Relaxed point defects in Co2ScSi (Fm-3m)

Each is one defect in a periodic cell, named by the atoms that it adds and removes. Nearby atoms may have rearranged, and its site needn't be the most stable one. Unless it was free, the lattice is the bulk crystal's, which may come from another functional.

Cu in place of one Sc atom (Co32CuSc15Si16), relaxed in r2SCAN:
64
Lattice="5.9133 -5.9133 5.7182 5.9133 5.9133 5.7182 -5.9133 5.9133 5.7182" pbc="T T T"
Si 0.004 0.002 2.832
Sc 2.946 0.002 2.848
Sc 0.004 2.944 2.848
Si -2.953 2.959 2.86
Co 4.492 -4.486 4.347
Co 1.483 -1.477 4.288
Co -1.476 1.482 4.288
Co 1.483 1.481 4.288
Co -1.475 4.434 4.287
Co 1.483 4.434 4.288
Co -4.484 4.491 4.347
Co 4.493 4.491 4.348
Sc 2.971 -2.965 5.719
Sc 0.003 0.002 5.72
Si 2.961 0.002 5.72
Sc -2.963 2.969 5.719
Si 0.004 2.959 5.72
Sc 2.971 2.969 5.72
Cu -5.909 5.916 5.72
Si -2.953 5.916 5.72
Sc 0.004 5.915 5.72
Si 2.961 5.915 5.72
Co 4.492 -4.486 7.092
Co -4.484 4.49 7.092
Co 4.492 4.491 7.092
Co 1.483 -1.477 7.151
Co 4.436 -1.477 7.152
Co -1.476 1.482 7.151
Co 1.483 1.482 7.151
Co 4.436 1.481 7.152
Co -1.475 4.434 7.152
Co 1.483 4.434 7.152
Co -1.475 7.397 7.152
Si 0.004 0.002 8.608
Sc 2.945 0.002 8.591
Si 5.917 0.002 8.578
Sc 0.004 2.944 8.591
Si -2.953 2.959 8.578
Si 2.96 2.959 8.579
Sc 5.917 2.974 8.566
Si 0.004 5.915 8.578
Sc 2.976 5.915 8.566
Si -2.953 8.872 8.578
Co 4.438 1.483 10.006
Co 7.396 1.483 10.006
Co -1.477 4.437 10.006
Co 1.485 4.437 10.006
Co 4.438 4.436 10.006
Co -1.477 7.394 10.006
Co 1.485 7.394 10.006
Co 1.429 1.427 10.066
Sc 2.95 2.948 11.438
Si 0.004 2.959 11.438
Si 5.917 2.959 11.438
Sc 0.004 5.915 11.438
Si 2.96 5.915 11.438
Si 0.004 8.872 11.438
Co 1.429 1.427 12.81
Co 7.396 1.484 12.87
Co 1.485 4.437 12.87
Co 4.437 4.436 12.87
Co 1.485 7.394 12.87
Sc 5.917 2.974 14.309
Sc 2.976 5.915 14.309

Cu in place of one Co atom (Co31CuSc16Si16, net moment 1.6 μB), relaxed in r2SCAN:
64
Lattice="5.9133 -5.9133 5.7182 5.9133 5.9133 5.7182 -5.9133 5.9133 5.7182" pbc="T T T"
Si 2.985 2.983 2.887
Co 4.44 -4.432 4.293
Co 1.481 -1.475 4.288
Co -1.473 1.479 4.288
Co 1.482 1.48 4.304
Co -4.43 4.439 4.293
Co -1.47 4.433 4.287
Sc 2.955 -2.952 5.718
Sc 0.004 0.003 5.726
Si 2.955 0.008 5.719
Sc -2.951 2.954 5.718
Si 0.01 2.953 5.719
Sc 2.96 2.958 5.726
Sc 0.009 5.913 5.718
Si 2.958 5.916 5.721
Sc 5.909 5.908 5.717
Co 1.482 -1.475 7.149
Co 4.439 -1.477 7.146
Co -1.474 1.481 7.149
Co 1.482 1.481 7.149
Co 4.438 1.481 7.149
Co -1.475 4.438 7.146
Co 1.482 4.437 7.149
Cu -4.431 7.394 7.149
Co -1.454 7.394 7.149
Co 1.482 7.394 7.149
Co 4.418 7.394 7.149
Co 4.44 4.438 7.152
Si 2.958 -2.955 8.577
Sc 5.909 -2.946 8.581
Si 0.01 0.008 8.58
Sc 2.96 0.003 8.572
Si 5.918 0.004 8.577
Si -2.953 2.957 8.578
Sc 0.005 2.958 8.572
Si 2.955 2.953 8.579
Sc 5.915 2.954 8.58
Sc -2.944 5.907 8.581
Si 0.006 5.916 8.577
Sc 2.955 5.914 8.58
Si 5.893 5.891 8.605
Sc 0.009 8.874 8.58
Co 7.397 -1.478 10.006
Co 1.482 1.481 9.994
Co 4.438 1.479 10.011
Co 7.395 1.48 10.008
Co -1.479 4.442 10.005
Co 1.481 4.436 10.011
Co 4.435 4.433 10.011
Co -1.476 7.395 10.006
Co 1.482 7.394 10.008
Si 2.985 -0.022 11.411
Si -0.02 2.983 11.411
Sc 2.969 2.967 11.435
Si 5.919 2.958 11.439
Sc 0.002 5.92 11.436
Si 2.96 5.917 11.439
Si 0.005 8.87 11.439
Co 4.438 4.436 12.871
Co 1.482 4.457 12.867
Co 1.482 7.394 12.867
Co 1.482 10.33 12.868
Sc 2.962 5.92 14.298
Co 4.444 4.442 15.73

Cu in place of one Si atom (Co32CuSc16Si15), relaxed in r2SCAN:
64
Lattice="5.9133 -5.9133 5.7182 5.9133 5.9133 5.7182 -5.9133 5.9133 5.7182" pbc="T T T"
Sc 0 0 0
Co 1.434 1.434 1.393
Si 2.957 -2.957 2.859
Si 0 0 2.859
Sc 2.957 0.033 2.859
Si -2.957 2.957 2.859
Sc 0.033 2.957 2.859
Cu 2.957 2.957 2.859
Co 4.432 -4.431 4.285
Co 4.432 -1.483 4.285
Co 1.434 1.434 4.326
Co -4.431 4.432 4.285
Co -1.483 4.432 4.285
Sc 2.957 -2.957 5.718
Sc 0 0 5.718
Si 2.957 0.006 5.715
Sc 5.913 0 5.718
Sc -2.957 2.957 5.718
Si 0.006 2.957 5.715
Sc 2.957 2.957 5.666
Si 5.907 2.957 5.715
Sc 0 5.913 5.718
Si 2.957 5.907 5.715
Co 7.347 -1.434 7.111
Co -1.434 7.347 7.111
Co 1.483 -1.481 7.151
Co 4.431 -1.481 7.151
Co -1.481 1.483 7.151
Co 1.485 1.485 7.151
Co 4.429 1.485 7.151
Co 7.394 1.483 7.151
Co -1.481 4.431 7.151
Co 1.485 4.429 7.151
Co 4.429 4.429 7.151
Co 7.394 4.431 7.151
Co 1.483 7.394 7.151
Co 4.431 7.394 7.151
Si 0 0 8.577
Sc 2.957 0.002 8.577
Si 5.913 0 8.577
Sc 8.87 -0.033 8.577
Sc 0.002 2.957 8.577
Si 2.957 2.957 8.577
Sc 5.912 2.957 8.577
Si 0 5.913 8.577
Sc 2.957 5.912 8.577
Sc -0.033 8.87 8.577
Co 7.347 -1.434 10.044
Co 1.485 1.485 10.004
Co 4.429 1.485 10.004
Co 7.394 1.483 10.004
Co 1.485 4.429 10.004
Co 4.429 4.429 10.004
Co 7.394 4.431 10.004
Co -1.434 7.347 10.044
Co 1.483 7.394 10.004
Co 4.431 7.394 10.004
Si 2.957 0.006 11.44
Si 0.006 2.957 11.44
Si 5.907 2.957 11.44
Si 2.957 5.907 11.44
Sc 2.957 2.957 11.489
Co 4.48 4.48 12.829
Co 4.48 4.48 15.762
